Relaxed structures from a DFT study of one added water molecule (whole or as two hydroxyls) in amorphous In-Ga-Zn oxide (In:Ga:Zn = 5:1:3)

They can include metastable forms and reference structures, such as a clean host or a free molecule. Learned potentials proposed many of the starting structures, and made any amorphous part.

A periodic cell (Ga8H2In40O97Zn24), relaxed in r2SCAN:
171
Lattice="12.9704 0 0 0 12.9704 0 0 0 12.9704" pbc="T T T"
O 2.962 2.974 0.115
O 10.844 7.115 0.105
O 7.238 11.136 0.106
O 10.299 2.719 0.186
O 0.278 4.578 0.176
In 11.167 4.978 0.464
Zn 12.179 11.241 0.525
O 10.522 10.08 0.611
In 7.291 4.266 0.724
Zn 3.833 4.58 0.749
O 7.472 1.244 1.027
O 2.728 6.198 0.956
O 10.972 12.821 1.015
In 1.038 2.789 1.133
O 2.217 0.535 1.206
Zn 4.222 0.732 1.204
In 4.083 7.818 1.168
O 5.879 8.91 1.262
In 2.767 11.166 1.335
Zn 9.208 1.971 1.579
Zn 7.493 7.824 1.611
O 4.742 11.811 1.637
O 2.609 9.15 1.652
O 0.622 11.236 1.917
O 7.283 6.024 2.114
In 6.482 10.683 2.146
In 0.576 9.033 2.23
Ga 10.148 9.765 2.308
O 7.929 3.339 2.461
O 10.658 5.312 2.453
O 12.839 1.797 2.685
O 4.285 4.465 2.717
O 8.358 9.317 2.684
In 11.354 0.256 2.93
Zn 6.871 1.607 2.898
O 1.683 3.85 2.94
O 0.592 7.039 2.893
O 4.852 1.4 2.958
In 1.336 0.113 3.118
In 2.365 5.895 3.101
O 4.373 7.116 3.232
O 11.474 8.819 3.196
O 6.909 12.482 3.218
Zn 5.715 5.614 3.311
O 9.604 1.232 3.395
In 8.802 5.049 3.434
O 10.319 11.225 3.472
O 2.892 11.761 3.593
In 3.481 2.814 3.715
In 11.684 6.586 3.823
In 4.837 12.39 3.941
O 5.518 10.223 4.151
In 8.653 12.358 4.22
O 12.688 12.447 4.334
O 0.855 9.678 4.438
O 1.992 1.534 4.526
In 0.348 2.99 4.495
O 9.412 6.877 4.537
O 6.976 5.019 4.689
In 8.674 8.891 4.763
In 11.897 10.434 4.827
O 12.173 4.706 4.856
In 4.913 8.251 4.905
O 9.702 3.977 5.144
H 10.688 4.221 5.056
Zn 2.382 10.783 5.143
O 7.471 1.661 5.184
O 2.202 6.272 5.208
O 6.957 8.055 5.526
In 9.726 1.925 5.556
O 4.375 3.105 5.583
O 8.053 10.784 5.553
In 1.368 8.106 5.683
O 9.975 12.832 5.727
O 12.43 7.197 5.813
In 6.398 3.364 5.896
O 3.336 9.219 5.927
O 11.933 1.985 5.98
Zn 6.145 10.719 6.02
O 5.177 12.533 6.043
O 10.321 9.395 6.075
In 7.939 6.308 6.229
In 0.08 0.249 6.298
O 1.453 3.636 6.271
O 1.898 12.102 6.524
O 4.946 6.8 6.594
In 0.17 5.257 6.681
H 10.24 5.329 6.741
Zn 6.795 0.51 6.764
O 12.21 11.283 6.776
Ga 3.079 3.094 6.9
Zn 3.162 6.105 6.879
Zn 10.985 7.786 6.98
In 9.652 11.26 7.017
O 9.851 6.083 7.21
O 7.074 4.768 7.382
Zn 3.638 12.706 7.449
O 1.388 8.936 7.63
O 9.529 1.917 7.747
O 6.556 2.165 7.809
Zn 6.088 8.079 7.815
O 5.595 9.987 7.75
O 2.933 1.583 7.914
O 7.848 12.244 7.936
O 3.655 4.502 7.992
O 11.875 4.354 8.124
O 1.479 6.201 8.104
In 0.853 10.926 8.074
Zn 8.149 3.24 8.228
Zn 5.34 5.444 8.207
O 7.875 7.569 8.232
In 3.502 9.316 8.244
In 11.521 2.347 8.318
O 0.111 0.9 8.45
O 11.625 7.486 8.757
O 10.452 11.875 8.777
O 2.805 11.209 8.865
O 4.519 7.645 9.035
O 4.91 12.787 9.022
Ga 1.63 1.669 9.209
In 0.638 7.826 9.332
In 6.486 11.298 9.283
Zn 5.721 1.51 9.433
Zn 2.28 4.863 9.406
In 10.845 5.665 9.415
Zn 7.836 5.954 9.418
In 9.107 0.34 9.496
O 9.037 4.368 9.461
Zn 8.946 8.569 9.664
O 1.204 3.324 9.864
O 0.172 10.089 9.868
O 6.08 5.494 9.987
O 10.511 1.804 10.314
O 2.412 8.645 10.316
O 7.191 0.375 10.398
O 4.718 2.867 10.444
O 7.799 9.931 10.414
In 11.444 11.137 10.393
O 9.295 6.843 10.459
In 3.687 12.026 10.649
O 2.441 0.888 10.738
Ga 3.726 7.354 10.683
O 5.214 10.668 10.851
O 2.803 5.795 11
O 10.568 9.292 11.008
Ga 5.881 4.127 11.142
O 11.29 4.555 11.199
In 9.411 3.46 11.319
Zn -0.001 3.562 11.345
O 0.091 7.111 11.265
O 9.767 12.288 11.382
Zn 1.406 9.839 11.512
Ga 3.625 2.056 11.66
O 7.37 3.162 11.747
O 12.559 12.223 11.783
In 6.225 9.333 12.047
O 4.722 7.873 12.114
Ga 11.843 8.284 12.073
In 11.184 0.909 12.228
In 9.05 10.45 12.178
O 2.391 11.383 12.197
Zn 1.258 0.162 12.301
O 4.723 0.639 12.279
Ga 9.19 6.928 12.281
In 6.838 0.198 12.42
O 0.151 1.869 12.4
Zn 1.391 6.081 12.386
O 8.078 8.308 12.733
O 5.495 4.761 12.832
O 8.983 5.17 12.803
O 0.108 9.341 12.967

A periodic cell (Ga8H2In40O97Zn24), relaxed in HSE06:
171
Lattice="12.9704 0 0 0 12.9704 0 0 0 12.9704" pbc="T T T"
O 0.1 9.344 0.008
O 2.954 2.966 0.129
O 10.85 7.114 0.093
O 7.25 11.105 0.134
O 10.302 2.715 0.168
O 0.265 4.584 0.18
In 11.164 4.988 0.459
Zn 12.174 11.244 0.534
O 10.505 10.1 0.632
In 7.307 4.309 0.704
Zn 3.84 4.575 0.76
O 7.496 1.182 0.981
O 2.743 6.209 0.967
O 11.005 12.847 1.026
In 1.027 2.806 1.136
O 2.21 0.502 1.212
Zn 4.201 0.71 1.215
In 4.078 7.838 1.182
O 5.883 8.905 1.273
In 2.753 11.168 1.333
Zn 9.204 1.951 1.554
Zn 7.508 7.832 1.615
O 2.603 9.16 1.66
O 4.732 11.791 1.651
O 0.625 11.226 1.93
O 7.303 6.023 2.113
In 0.574 9.04 2.241
In 6.467 10.67 2.169
Ga 10.149 9.774 2.326
O 7.92 3.329 2.413
O 10.657 5.32 2.448
O 12.858 1.802 2.69
O 4.286 4.469 2.726
O 8.367 9.318 2.707
Zn 6.847 1.581 2.795
In 11.365 0.273 2.938
O 1.692 3.862 2.931
O 0.589 7.049 2.892
O 4.848 1.394 2.958
In 1.345 0.12 3.127
In 2.361 5.902 3.094
O 4.394 7.129 3.234
O 11.478 8.829 3.204
O 6.908 12.473 3.227
Zn 5.726 5.618 3.304
O 9.608 1.221 3.39
In 8.806 5.032 3.424
O 10.326 11.236 3.481
O 2.896 11.778 3.61
In 3.496 2.827 3.713
In 11.692 6.575 3.817
In 4.839 12.388 3.949
O 5.512 10.223 4.163
In 8.658 12.363 4.215
O 12.695 12.459 4.332
O 2.013 1.557 4.501
In 0.367 2.993 4.49
O 9.401 6.871 4.533
O 0.839 9.677 4.461
O 6.989 4.995 4.677
O 12.191 4.7 4.848
In 8.673 8.886 4.776
In 11.89 10.448 4.829
In 4.907 8.247 4.915
H 10.701 4.203 5.026
O 9.725 3.955 5.107
Zn 2.368 10.787 5.147
O 7.508 1.659 5.236
O 2.245 6.324 5.178
O 6.953 8.044 5.505
O 8.061 10.786 5.548
In 9.735 1.916 5.556
O 4.391 3.104 5.582
In 1.353 8.103 5.684
O 9.968 12.828 5.727
O 12.435 7.173 5.806
In 6.414 3.343 5.883
O 3.338 9.22 5.932
O 11.948 1.974 5.963
Zn 6.152 10.727 6.027
O 5.182 12.539 6.04
O 10.317 9.401 6.079
O 1.476 3.672 6.24
In 7.923 6.304 6.207
In 0.061 0.239 6.308
O 1.881 12.107 6.537
O 4.947 6.808 6.623
In 0.151 5.241 6.689
H 10.216 5.331 6.714
Zn 6.804 0.516 6.787
O 12.215 11.286 6.774
Ga 3.083 3.095 6.886
Zn 3.157 6.093 6.864
Zn 10.983 7.768 6.964
In 9.638 11.267 7.012
O 9.831 6.079 7.188
O 7.089 4.752 7.35
Zn 3.637 12.719 7.449
O 1.385 8.928 7.624
O 9.544 1.909 7.74
O 6.553 2.171 7.829
Zn 6.072 8.08 7.843
O 5.601 9.998 7.762
O 2.911 1.593 7.903
O 3.651 4.499 7.981
O 7.843 12.233 7.958
O 11.867 4.338 8.123
O 1.468 6.196 8.086
In 0.855 10.91 8.065
Zn 8.163 3.228 8.218
Zn 5.355 5.396 8.178
O 7.859 7.557 8.225
In 3.496 9.32 8.21
In 11.506 2.341 8.322
O 0.102 0.932 8.449
O 11.645 7.445 8.736
O 10.425 11.835 8.784
O 2.807 11.191 8.858
O 4.899 12.789 9.035
O 4.508 7.708 9.06
Ga 1.627 1.683 9.212
In 0.637 7.819 9.327
In 6.472 11.304 9.294
Zn 2.286 4.875 9.404
In 10.844 5.655 9.41
Zn 7.845 5.933 9.398
In 9.109 0.308 9.522
Zn 5.73 1.505 9.454
O 9.053 4.358 9.456
Zn 8.884 8.556 9.67
O 0.155 10.103 9.847
O 1.215 3.333 9.876
O 6.083 5.48 9.959
O 10.493 1.785 10.319
O 2.377 8.654 10.316
O 7.202 0.369 10.418
O 9.295 6.84 10.447
O 7.778 9.928 10.434
In 11.435 11.128 10.398
O 4.728 2.862 10.476
In 3.668 12.017 10.639
O 2.444 0.892 10.736
Ga 3.705 7.394 10.69
O 5.26 10.765 10.929
O 2.8 5.825 10.992
O 10.572 9.293 11.027
Ga 5.878 4.143 11.145
O 11.288 4.555 11.189
In 9.42 3.46 11.317
O 0.097 7.127 11.264
Zn 12.966 3.558 11.352
O 9.776 12.263 11.389
Zn 1.381 9.849 11.508
Ga 3.625 2.05 11.675
O 7.387 3.22 11.747
O 12.549 12.223 11.78
O 4.692 7.93 12.123
Ga 11.85 8.287 12.074
In 6.222 9.346 12.068
In 11.188 0.905 12.229
In 9.053 10.435 12.185
O 2.39 11.381 12.193
Zn 1.252 0.163 12.299
O 4.719 0.642 12.3
Ga 9.204 6.935 12.266
In 6.798 0.121 12.417
O 0.149 1.872 12.414
Zn 1.395 6.089 12.389
O 8.075 8.295 12.728
O 5.499 4.776 12.834
O 9.007 5.184 12.802

A periodic cell (Ga8In40O96Zn24), relaxed in r2SCAN:
168
Lattice="12.9704 0 0 0 12.9704 0 0 0 12.9704" pbc="T T T"
O 3.038 2.946 0.093
O 10.996 7.086 0.108
O 7.364 11.159 0.076
O 10.383 2.759 0.241
O 0.347 4.6 0.172
In 11.224 4.946 0.535
Zn 12.222 11.223 0.57
Zn 3.894 4.557 0.712
O 10.585 10.064 0.728
In 7.388 4.261 0.758
O 2.809 6.212 0.817
In 4.147 7.854 0.913
O 7.557 1.311 1.016
In 1.102 2.801 1.115
O 5.949 8.937 1.116
O 11.015 12.825 1.058
O 2.264 0.517 1.176
Zn 4.261 0.784 1.152
In 2.838 11.191 1.312
Zn 9.293 2.004 1.641
Zn 7.534 7.832 1.611
O 2.726 9.162 1.639
O 4.809 11.861 1.579
O 0.696 11.238 1.92
O 7.375 6.029 2.097
In 6.543 10.705 2.057
In 0.674 9.059 2.229
Ga 10.141 9.735 2.42
O 7.986 3.347 2.519
O 10.614 5.389 2.52
O 12.918 1.804 2.692
O 4.304 4.522 2.685
O 8.364 9.245 2.804
O 4.907 1.433 2.908
Zn 6.939 1.594 2.905
O 1.757 3.898 2.904
In 11.406 0.252 2.974
In 2.515 5.936 2.989
O 0.75 7.083 2.986
O 4.495 7.186 2.951
In 1.4 0.157 3.127
O 7.006 12.471 3.147
Zn 5.757 5.675 3.241
O 11.539 8.788 3.221
O 9.712 1.301 3.464
O 10.348 11.236 3.528
In 8.76 5.048 3.567
O 2.961 11.811 3.574
In 3.583 2.86 3.72
In 11.781 6.592 3.812
In 4.924 12.432 3.889
O 5.553 10.295 4.012
In 8.669 12.413 4.299
O 12.759 12.446 4.35
O 0.918 9.719 4.431
O 2.077 1.603 4.53
In 0.455 3.054 4.489
In 4.74 8.419 4.573
O 6.85 5.141 4.683
O 9.308 6.862 4.736
O 12.255 4.727 4.786
In 11.912 10.387 4.839
In 8.427 8.781 4.939
O 7.465 1.473 5.123
O 2.869 6.673 5.067
Zn 2.383 10.885 5.136
O 9.001 3.908 5.517
In 9.801 1.996 5.614
O 4.548 3.052 5.572
In 1.446 8.108 5.619
O 8.026 10.774 5.582
O 6.522 8.157 5.696
In 6.647 3.386 5.798
O 12.508 7.264 5.772
O 10.054 12.864 5.776
O 3.444 9.365 5.905
O 12.009 2.065 6.033
Zn 6.095 10.652 6.003
O 5.184 12.475 6.023
O 1.681 3.894 6.149
O 10.274 9.381 6.075
In 0.01 0.227 6.325
In 8.584 5.877 6.493
O 1.897 12.167 6.528
Zn 2.585 5.637 6.622
Zn 6.796 0.475 6.758
Ga 3.212 3.037 6.835
In 12.559 5.211 6.761
O 12.257 11.219 6.786
Zn 11.054 7.863 7.02
In 9.687 11.249 7.025
O 10.517 5.947 7.268
O 7.015 4.843 7.446
Zn 3.699 12.693 7.447
O 1.484 8.91 7.569
Zn 6.45 8.17 7.713
O 9.577 1.861 7.836
O 6.633 2.164 7.767
O 5.704 9.979 7.832
O 2.963 1.585 7.886
O 3.653 4.574 7.891
O 7.928 12.253 7.946
O 1.206 6.111 8.023
In 0.969 10.913 8.038
O 8.188 7.48 8.117
In 3.634 9.285 8.155
Zn 8.173 3.215 8.271
Zn 5.321 5.387 8.311
O 0.161 0.856 8.497
In 11.531 2.255 8.454
O 12.15 4.175 8.52
O 4.686 7.418 8.62
O 2.937 11.192 8.799
O 10.534 11.843 8.792
O 11.544 7.735 8.903
O 5.011 12.803 9.002
Ga 1.688 1.648 9.215
Zn 2.181 4.869 9.298
In 0.68 7.854 9.254
In 6.616 11.303 9.301
Zn 5.834 1.514 9.428
O 9.058 4.399 9.446
In 10.905 5.692 9.419
In 9.185 0.306 9.529
Zn 7.86 6.018 9.496
Zn 9.383 8.572 9.649
O 0.329 10.1 9.86
O 1.433 3.265 10.023
O 6.105 5.569 10.08
O 2.64 8.589 10.114
O 7.278 0.379 10.42
O 10.551 1.794 10.403
O 4.818 2.891 10.412
Ga 3.945 7.245 10.429
O 7.987 9.854 10.362
In 11.588 11.155 10.396
O 9.351 6.837 10.511
In 3.8 12.01 10.618
O 2.523 0.834 10.714
O 2.908 5.785 10.829
O 5.367 10.7 10.867
O 10.74 9.323 11.092
Ga 5.959 4.135 11.178
O 11.342 4.59 11.235
O 0.25 7.144 11.202
In 9.488 3.498 11.332
Zn 0.036 3.575 11.325
Zn 1.578 9.768 11.446
O 9.887 12.269 11.396
Ga 3.673 2.074 11.587
O 7.459 3.187 11.751
O 12.64 12.212 11.842
O 4.886 7.843 11.882
In 6.413 9.3 11.951
Ga 11.999 8.258 12.089
O 4.797 0.674 12.236
In 9.188 10.444 12.212
O 2.507 11.328 12.152
Zn 1.341 0.148 12.289
In 11.255 0.912 12.285
Zn 1.511 6.048 12.271
Ga 9.314 6.933 12.333
In 6.901 0.214 12.443
O 0.212 1.874 12.39
O 9.07 5.178 12.836
O 8.229 8.332 12.78
O 5.583 4.754 12.87
O 0.259 9.322 12.959

A periodic cell (Ga8H2In40O97Zn24), relaxed in r2SCAN:
171
Lattice="12.9704 0 0 0 12.9704 0 0 0 12.9704" pbc="T T T"
O 10.756 7.012 0.048
O 10.366 2.723 0.221
O 0.339 4.504 0.221
Zn 12.191 11.205 0.438
In 11.171 4.896 0.513
O 10.526 10.072 0.497
Zn 4.068 4.355 0.852
O 7.522 1.572 1.008
O 2.948 5.998 0.993
O 11.039 12.787 0.985
O 2.315 0.667 1.12
Zn 4.347 0.672 1.12
In 1.2 2.702 1.088
In 7.312 4.285 1.081
In 4.099 7.77 1.121
O 5.889 8.904 1.242
In 2.831 11.103 1.262
O 4.786 11.753 1.476
Zn 7.548 7.853 1.602
O 2.606 9.086 1.579
Zn 9.316 2.149 1.715
O 0.706 11.245 1.755
In 6.586 10.723 2.002
In 0.553 9.038 2.112
O 7.35 6.098 2.234
Ga 10.169 9.853 2.22
O 10.569 5.22 2.463
O 12.962 1.803 2.642
O 4.877 4.14 2.585
O 8.405 9.356 2.6
O 0.545 7.022 2.721
O 8.05 3.391 2.753
In 11.45 0.252 2.888
O 4.922 1.288 2.903
Zn 6.916 1.61 2.938
O 1.982 3.835 2.858
In 1.45 0.159 3.047
O 7.032 12.474 3.044
In 2.259 5.922 3.062
O 11.52 8.894 3.055
O 4.263 7.055 3.175
Zn 5.695 5.707 3.34
O 9.777 1.31 3.426
O 10.354 11.296 3.402
O 2.956 11.757 3.462
In 3.725 2.808 3.718
In 11.699 6.534 3.724
In 8.798 5.14 3.768
In 4.92 12.358 3.888
O 5.57 10.309 4.018
In 8.693 12.461 4.216
O 0.865 9.685 4.311
O 12.805 12.439 4.268
O 2.176 1.561 4.443
In 0.517 2.97 4.444
O 9.674 6.953 4.494
O 12.395 4.709 4.672
In 4.798 8.438 4.665
In 8.686 8.835 4.676
In 11.895 10.405 4.733
O 6.803 5.215 4.815
O 7.422 1.425 5.029
Zn 2.266 10.926 5.031
O 6.845 8.093 5.093
O 2.175 6.283 5.168
O 8.111 10.79 5.439
O 8.973 3.807 5.545
In 9.919 1.975 5.563
O 4.579 3.115 5.607
In 1.364 8.144 5.589
O 12.449 7.207 5.724
O 3.29 9.407 5.74
O 10.111 12.847 5.704
In 6.728 3.335 5.808
O 12.053 2.052 5.922
O 10.325 9.386 5.943
Zn 6.251 10.644 5.963
O 5.198 12.443 6.003
O 1.561 3.644 6.234
In 12.919 0.197 6.294
H 9.544 5 6.306
In 0.218 5.269 6.527
In 6.743 6.572 6.489
O 4.703 7.182 6.467
O 1.89 12.189 6.478
Zn 10.752 7.554 6.636
Zn 6.816 0.443 6.677
O 12.287 11.178 6.702
Ga 3.184 3.051 6.817
Zn 3.21 6.057 6.819
O 9.957 5.686 6.937
In 9.693 11.216 6.93
H 10.651 5.122 7.386
Zn 3.705 12.678 7.378
O 6.855 4.731 7.518
O 1.514 8.879 7.547
O 6.789 2.104 7.747
O 5.784 9.955 7.721
O 9.738 1.883 7.781
O 7.938 12.235 7.83
O 3.017 1.574 7.871
In 3.748 9.185 7.883
O 3.589 4.512 7.97
O 1.397 6.226 8.04
In 1.01 10.885 7.961
O 11.908 4.521 8.138
O 7.87 7.462 8.088
Zn 8.336 3.251 8.155
O 0.136 0.903 8.414
In 11.659 2.473 8.437
O 11.198 7.683 8.532
Zn 5.288 4.686 8.717
O 2.99 11.055 8.696
O 10.517 11.842 8.681
Zn 6.484 8.473 8.928
O 4.974 12.803 8.978
Ga 1.686 1.638 9.131
O 4.671 7.792 9.176
In 0.5 7.924 9.158
In 6.595 11.347 9.235
Zn 2.076 4.883 9.3
Zn 7.983 5.854 9.251
In 9.227 0.359 9.381
Zn 5.932 1.459 9.374
O 9.26 4.352 9.394
Zn 9.485 8.476 9.439
In 11.101 5.821 9.697
O 0.221 10.113 9.733
O 1.082 3.274 9.756
O 7.815 9.64 10.101
O 6.323 5.379 10.151
O 7.311 0.163 10.306
O 10.646 1.784 10.335
O 4.877 2.904 10.274
In 11.517 11.169 10.306
O 9.309 6.802 10.447
O 2.209 8.475 10.383
In 3.74 11.935 10.505
O 2.545 0.882 10.654
Ga 3.646 7.382 10.66
O 12.577 7.003 10.811
O 5.293 10.603 10.754
O 2.838 5.718 10.869
O 10.606 9.332 10.937
Ga 6.219 3.899 11.187
O 7.539 2.631 11.286
In 9.467 3.412 11.289
O 11.337 4.47 11.313
O 9.837 12.259 11.298
Zn 0.023 3.458 11.376
Ga 3.74 2.106 11.512
Zn 1.396 9.825 11.469
O 12.639 12.184 11.73
Ga 11.755 8.199 12.007
In 9.047 10.408 12.027
O 4.691 7.84 12.092
In 6.205 9.316 12.051
O 2.46 11.361 12.1
Zn 1.349 0.141 12.22
O 4.888 0.815 12.238
In 11.239 0.878 12.223
Ga 9.069 6.814 12.249
In 7.043 0.496 12.326
O 0.216 1.802 12.384
Zn 1.822 5.475 12.444
O 8.792 5.037 12.717
O 8.052 8.286 12.68
O 2.921 3.176 12.764
O 5.71 4.393 12.846
O 0.095 9.193 12.85
O 7.301 11.196 12.925

A periodic cell (Ga8H2In40O97Zn24), relaxed in HSE06:
171
Lattice="12.9704 0 0 0 12.9704 0 0 0 12.9704" pbc="T T T"
O 10.775 7.008 0.036
O 10.37 2.727 0.206
O 0.341 4.502 0.216
Zn 12.194 11.212 0.445
In 11.175 4.893 0.504
O 10.514 10.102 0.514
Zn 4.076 4.357 0.864
O 7.568 1.408 1.049
O 2.963 6.015 1.007
O 11.082 12.814 0.995
O 2.301 0.658 1.127
Zn 4.332 0.652 1.134
In 1.201 2.701 1.085
In 7.344 4.386 1.061
In 4.102 7.79 1.128
O 5.894 8.909 1.235
In 2.815 11.096 1.266
O 4.761 11.732 1.485
Zn 7.563 7.885 1.602
O 2.597 9.084 1.569
Zn 9.299 2.127 1.685
O 0.714 11.224 1.76
In 6.562 10.721 2.003
In 0.553 9.035 2.123
O 7.36 6.131 2.244
Ga 10.177 9.876 2.235
O 10.588 5.218 2.452
O 0.007 1.809 2.636
O 4.839 4.156 2.616
O 8.421 9.369 2.618
O 8.048 3.409 2.679
O 0.548 7.025 2.734
In 11.455 0.281 2.896
O 4.904 1.276 2.915
Zn 6.902 1.591 2.925
O 1.98 3.844 2.853
In 1.455 0.165 3.049
In 2.268 5.927 3.062
O 11.537 8.929 3.057
O 7.004 12.429 3.085
O 4.278 7.074 3.174
Zn 5.701 5.707 3.345
O 9.772 1.307 3.423
O 10.363 11.319 3.41
O 2.949 11.766 3.475
In 3.719 2.803 3.725
In 11.712 6.514 3.732
In 8.817 5.122 3.756
In 4.913 12.345 3.898
O 5.541 10.289 4.03
In 8.691 12.453 4.198
O 0.86 9.675 4.343
O 12.809 12.448 4.253
O 2.166 1.572 4.436
In 0.523 2.984 4.425
O 9.688 6.946 4.47
O 12.404 4.708 4.681
In 4.812 8.415 4.693
In 8.7 8.828 4.678
In 11.904 10.43 4.732
O 6.836 5.201 4.8
O 7.373 1.448 4.998
Zn 2.283 10.898 5.034
O 6.868 8.098 5.116
O 2.192 6.305 5.151
O 8.117 10.784 5.437
In 9.948 1.975 5.549
O 8.996 3.788 5.519
O 4.569 3.122 5.606
In 1.355 8.131 5.604
O 12.457 7.183 5.73
O 10.048 12.864 5.706
O 12.069 2.025 5.847
In 6.722 3.33 5.788
O 3.298 9.374 5.77
O 10.335 9.401 5.934
Zn 6.254 10.642 5.958
O 5.193 12.441 6
O 1.567 3.66 6.217
In 0.001 0.222 6.275
H 9.572 4.991 6.284
O 4.742 7.121 6.436
In 0.21 5.253 6.54
In 6.768 6.549 6.473
O 1.892 12.175 6.482
Zn 10.773 7.565 6.638
Zn 6.816 0.45 6.659
O 12.283 11.233 6.69
Ga 3.176 3.058 6.814
Zn 3.223 6.041 6.796
O 9.969 5.672 6.915
In 9.675 11.229 6.913
H 10.646 5.116 7.384
Zn 3.702 12.687 7.378
O 6.868 4.707 7.488
O 1.489 8.889 7.546
O 6.788 2.1 7.743
O 5.765 9.971 7.725
O 9.754 1.872 7.778
O 7.919 12.233 7.834
O 3.002 1.582 7.865
In 3.726 9.225 7.902
In 0.981 10.883 7.949
O 3.594 4.508 7.971
O 1.383 6.229 8.032
Zn 8.349 3.247 8.123
O 11.901 4.504 8.149
O 7.841 7.433 8.093
O 0.134 0.957 8.395
In 11.634 2.473 8.477
O 11.189 7.675 8.535
Zn 5.312 4.641 8.692
O 2.953 11.061 8.707
O 10.465 11.78 8.696
Zn 6.464 8.478 8.898
O 4.959 12.79 8.989
Ga 1.689 1.659 9.139
O 4.634 7.824 9.166
In 0.5 7.928 9.154
In 6.587 11.349 9.239
Zn 2.095 4.906 9.305
Zn 7.982 5.84 9.26
In 9.224 0.336 9.378
Zn 5.924 1.443 9.359
O 9.254 4.332 9.399
Zn 9.473 8.476 9.459
In 11.104 5.822 9.697
O 0.194 10.122 9.716
O 1.114 3.291 9.78
O 6.327 5.333 10.141
O 7.791 9.636 10.103
O 7.317 0.175 10.307
O 10.632 1.767 10.339
O 4.89 2.88 10.297
In 11.499 11.16 10.314
O 9.318 6.791 10.441
O 2.188 8.492 10.379
In 3.726 11.919 10.5
O 2.549 0.882 10.654
Ga 3.632 7.415 10.663
O 12.571 7.013 10.792
O 5.294 10.622 10.761
O 2.822 5.758 10.881
O 10.594 9.333 10.957
Ga 6.217 3.88 11.207
In 9.473 3.41 11.289
O 11.337 4.469 11.303
O 9.837 12.253 11.302
O 7.552 2.64 11.376
Zn 0.032 3.463 11.383
Ga 3.744 2.09 11.528
Zn 1.373 9.84 11.466
O 12.628 12.182 11.721
Ga 11.764 8.198 12
In 6.209 9.33 12.048
In 9.049 10.417 12.047
O 4.676 7.88 12.094
O 2.458 11.363 12.1
Zn 1.343 0.14 12.216
In 11.243 0.877 12.225
Ga 9.094 6.833 12.239
In 7.039 0.5 12.317
O 4.9 0.823 12.264
O 0.213 1.802 12.386
Zn 1.827 5.504 12.47
O 8.819 5.061 12.705
O 8.055 8.281 12.674
O 2.937 3.159 12.785
O 5.725 4.401 12.863
O 0.087 9.191 12.852
O 7.292 11.164 12.924
